Relaxed structures: Immm Rb2PtS2(001) on R-3c Al2O3(11-23)

3 cells of Rb2PtS2(001) on 2 of Al2O3(11-23), with [1-10] along [3-2-1-1]; the film is strained by +4.0% and −1.8% in the plane and −0.6% along its normal. The learned potential PET-MAD placed the film on the substrate, for up to three pairs of terminations. DFT then relaxed up to 6 Å on each side of the interface, with the rest of the substrate held and the rest of the film rigid, and the same atoms of each slab alone.

The interface (64 Al, 96 O, 15 Pt, 30 Rb and 30 S atoms), relaxed in r2SCAN+rVV10:
235
Lattice="-2.9097 7.9246 0 -10.229 0 0 0 0 53.76" pbc="T T F"
Al -5.813 0.337 6.945
Al -0.699 0.337 6.945
O -7.489 0.616 6.955
O -2.375 0.616 6.955
O -6.798 3.357 7.115
O -1.683 3.357 7.115
O -11.247 5.739 7.14
O -6.132 5.739 7.14
O -9.153 3.881 7.226
O -4.039 3.881 7.226
Al -7.748 4.957 7.3
Al -2.634 4.957 7.3
Al -8.183 2.3 7.44
Al -3.068 2.3 7.44
O -8.63 6.601 7.372
O -3.515 6.601 7.372
O -9.819 1.463 7.453
O -4.705 1.463 7.453
Al -10.634 4.222 8.13
Al -5.519 4.222 8.13
Al -10.568 6.993 8.153
Al -5.453 6.993 8.153
O -7.453 4.918 9.123
O -2.339 4.918 9.123
Al -9.975 1.388 9.313
Al -4.86 1.388 9.313
O -8.221 2.165 9.282
O -3.106 2.165 9.282
O -11.852 7.645 9.261
O -6.737 7.645 9.261
O -6.328 0.231 9.386
O -1.214 0.231 9.386
O -9.946 5.72 9.427
O -4.831 5.72 9.427
Al -8.204 6.515 9.506
Al -3.09 6.515 9.506
O -10.776 3.009 9.6
O -5.661 3.009 9.6
Al -7.439 3.528 10.268
Al -2.324 3.528 10.268
Al -7.76 0.737 10.497
Al -2.645 0.737 10.497
O -9.59 1.24 11.162
O -4.476 1.24 11.162
O -8.905 4.016 11.32
O -3.791 4.016 11.32
Al -10.02 5.634 11.32
Al -4.905 5.634 11.32
O -8.23 6.443 11.32
O -3.115 6.443 11.32
O -7.023 2.07 11.554
O -1.909 2.07 11.554
Al -10.348 2.879 11.553
Al -5.233 2.879 11.553
O -11.462 4.497 11.554
O -6.348 4.497 11.554
O -10.787 7.27 11.723
O -5.673 7.27 11.723
Al -12.577 7.768 12.361
Al -7.463 7.768 12.361
Al -7.79 5.013 12.593
Al -2.676 5.013 12.593
O -9.58 5.512 13.231
O -4.466 5.512 13.231
O -5.995 0.361 13.4
O -0.881 0.361 13.4
Al -7.11 1.978 13.401
Al -1.996 1.978 13.401
O -10.435 2.788 13.4
O -5.32 2.788 13.4
O -8.553 0.841 13.634
O -3.438 0.841 13.634
O -12.138 6.339 13.634
O -7.023 6.339 13.634
Al -10.348 7.148 13.634
Al -5.233 7.148 13.634
O -7.878 3.615 13.803
O -2.763 3.615 13.803
Al -9.668 4.113 14.441
Al -4.553 4.113 14.441
Al -9.995 1.358 14.674
Al -4.881 1.358 14.674
O -6.671 1.856 15.312
O -1.556 1.856 15.312
O -11.11 4.63 15.481
O -5.995 4.63 15.481
Al -12.225 6.247 15.482
Al -7.11 6.247 15.482
O -10.435 7.057 15.481
O -5.32 7.057 15.481
O -9.228 2.683 15.715
O -4.114 2.683 15.715
Al -7.438 3.492 15.714
Al -2.323 3.492 15.714
O -8.553 5.11 15.715
O -3.438 5.11 15.715
O -12.992 7.884 15.884
O -7.878 7.884 15.884
Al -6.758 0.457 16.522
Al -1.643 0.457 16.522
Al -9.995 5.627 16.755
Al -4.881 5.627 16.755
O -11.785 6.125 17.393
O -6.671 6.125 17.393
O -8.2 0.974 17.562
O -3.086 0.974 17.562
Al -9.315 2.592 17.562
Al -4.201 2.592 17.562
O -7.525 3.401 17.562
O -2.411 3.401 17.562
O -10.751 1.448 17.794
O -5.641 1.458 17.797
O -9.215 6.945 17.78
O -4.086 6.934 17.757
Al -12.535 7.774 17.817
Al -7.43 7.775 17.823
O -10.071 4.231 17.97
O -4.954 4.23 17.97
Al -11.871 4.726 18.619
Al -6.758 4.723 18.601
Al -1.988 1.946 18.837
Al -7.1 1.953 18.842
O -8.88 2.458 19.516
O -3.76 2.458 19.545
Al -4.157 6.805 19.539
Al -9.293 6.857 19.595
O -3.094 5.245 19.695
O -8.196 5.252 19.679
O -12.65 7.651 19.712
O -7.538 7.69 19.686
O -1.978 0.488 19.923
O -11.417 3.273 19.852
O -6.311 3.296 19.853
Al -9.646 4.093 19.881
Al -4.54 4.095 19.892
O -10.733 5.724 19.882
O -5.619 5.726 19.866
O -7.147 0.535 19.98
Al -9.014 1.139 20.869
Al -7.023 6.301 20.91
Al -3.952 1.193 20.956
Al -12.098 6.29 21.008
Al -1.692 0.435 21.671
Al -1.247 3.138 21.679
Al -6.373 3.173 21.672
O -8.839 6.777 21.679
Al -6.805 0.47 21.803
O -9.829 4.018 21.758
O -4.754 4.074 21.769
O -10.48 1.516 21.866
O -5.406 1.571 21.88
O -7.753 2.053 21.94
O -3.71 6.705 21.893
O -6.233 7.564 21.918
O -2.613 2.008 21.976
O -11.343 7.59 21.979
O -1.978 4.767 22.113
O -7.248 4.793 22.174
Al -8.936 5.259 22.538
Al -3.602 5.037 22.61
Rb -6.252 6.139 24.147
Rb -8.701 2.556 24.178
Rb -0.677 0.232 24.318
S -9.112 5.665 25.022
S -3.524 5.077 25.085
Pt -11.418 5.41 25.368
S -1.295 3.06 25.555
Pt -5.981 0.11 25.652
Pt -3.636 2.785 25.68
S -11.219 7.746 25.762
S -5.949 2.451 25.922
S -3.671 0.489 26.084
Rb -6.247 5.38 27.511
Rb -0.902 0.2 27.646
Rb -8.737 2.79 27.563
Rb -2.376 4.129 28.533
Rb -10.113 6.735 28.616
Rb -4.842 1.513 28.824
S -2.047 1.226 30.548
Pt -9.928 1.486 30.547
S -9.836 3.867 30.548
Pt -7.488 4.128 30.547
S -7.396 6.509 30.548
Pt -5.048 6.769 30.547
S -7.579 1.746 30.552
S -5.139 4.388 30.552
S -2.699 7.029 30.552
Rb -4.814 1.488 32.409
Rb -2.374 4.129 32.409
Rb -10.163 6.771 32.409
Rb -0.918 0.169 33.555
Rb -8.707 2.811 33.555
Rb -6.267 5.452 33.555
Pt -6.033 0.166 35.412
S -3.684 0.426 35.416
S -5.941 2.547 35.413
Pt -3.593 2.807 35.412
S -1.244 3.067 35.416
S -3.502 5.188 35.413
Pt -11.382 5.449 35.412
S -9.033 5.709 35.416
S -11.291 7.83 35.413
Rb -0.919 0.167 37.273
Rb -8.708 2.808 37.273
Rb -6.269 5.45 37.273
Rb -4.812 1.49 38.419
Rb -2.373 4.131 38.419
Rb -10.162 6.773 38.419
S -2.047 1.226 40.278
Pt -9.928 1.486 40.276
S -7.579 1.746 40.281
S -9.836 3.867 40.278
Pt -7.488 4.128 40.276
S -5.139 4.388 40.281
S -7.396 6.509 40.278
Pt -5.048 6.769 40.276
S -2.699 7.029 40.281
Rb -4.813 1.485 42.166
Rb -2.374 4.127 42.166
Rb -10.163 6.768 42.166
Rb -0.921 0.17 43.235
Rb -8.71 2.812 43.235
Rb -6.27 5.453 43.235
Pt -6.034 0.164 45.191
S -3.686 0.424 45.198
S -5.939 2.544 45.192
Pt -3.594 2.806 45.191
S -1.247 3.066 45.198
S -3.499 5.186 45.192
Pt -11.383 5.447 45.191
S -9.036 5.708 45.198
S -11.289 7.827 45.192
Rb -0.912 0.164 46.817
Rb -8.701 2.805 46.817
Rb -6.262 5.447 46.817

The strained slab of Immm Rb2PtS2(001) alone (15 Pt, 30 Rb and 30 S atoms), relaxed in r2SCAN+rVV10:
75
Lattice="-2.9097 7.9246 0 -10.229 0 0 0 0 35.84" pbc="T T F"
Rb -0.928 0.182 6.553
Rb -8.716 2.822 6.553
Rb -6.279 5.468 6.553
Pt -6.043 0.184 8.119
S -3.697 0.446 8.133
S -5.951 2.563 8.135
Pt -3.604 2.825 8.119
S -1.257 3.087 8.132
S -3.511 5.204 8.134
Pt -11.393 5.466 8.119
S -9.046 5.729 8.133
S -11.3 7.845 8.134
Rb -0.93 0.185 10.095
Rb -8.721 2.83 10.095
Rb -6.276 5.465 10.095
Rb -4.825 1.502 11.137
Rb -2.386 4.145 11.137
Rb -10.176 6.79 11.137
S -2.06 1.244 13.046
Pt -9.94 1.504 13.045
S -7.591 1.764 13.05
S -9.849 3.885 13.046
Pt -7.501 4.146 13.045
S -5.152 4.406 13.05
S -7.409 6.527 13.046
Pt -5.061 6.788 13.045
S -2.712 7.047 13.05
Rb -4.827 1.506 14.907
Rb -2.387 4.147 14.907
Rb -10.176 6.789 14.907
Rb -0.931 0.187 16.052
Rb -8.72 2.829 16.052
Rb -6.28 5.47 16.052
Pt -6.046 0.184 17.91
S -3.697 0.444 17.914
S -5.954 2.565 17.911
Pt -3.606 2.825 17.91
S -1.257 3.085 17.914
S -3.514 5.206 17.911
Pt -11.395 5.467 17.91
S -9.046 5.727 17.914
S -11.304 7.848 17.911
Rb -0.932 0.185 19.771
Rb -8.721 2.826 19.771
Rb -6.281 5.468 19.771
Rb -4.825 1.508 20.917
Rb -2.385 4.149 20.917
Rb -10.175 6.791 20.917
S -2.06 1.244 22.776
Pt -9.94 1.504 22.774
S -7.591 1.764 22.779
S -9.849 3.885 22.776
Pt -7.501 4.146 22.774
S -5.152 4.406 22.779
S -7.409 6.527 22.776
Pt -5.061 6.788 22.774
S -2.712 7.047 22.779
Rb -4.826 1.503 24.664
Rb -2.386 4.145 24.664
Rb -10.175 6.787 24.664
Rb -0.933 0.188 25.733
Rb -8.723 2.83 25.733
Rb -6.283 5.471 25.733
Pt -6.046 0.182 27.689
S -3.699 0.443 27.696
S -5.952 2.562 27.69
Pt -3.607 2.824 27.689
S -1.259 3.084 27.696
S -3.512 5.204 27.69
Pt -11.396 5.466 27.689
S -9.049 5.726 27.696
S -11.302 7.845 27.69
Rb -0.925 0.182 29.315
Rb -8.714 2.823 29.315
Rb -6.274 5.465 29.315
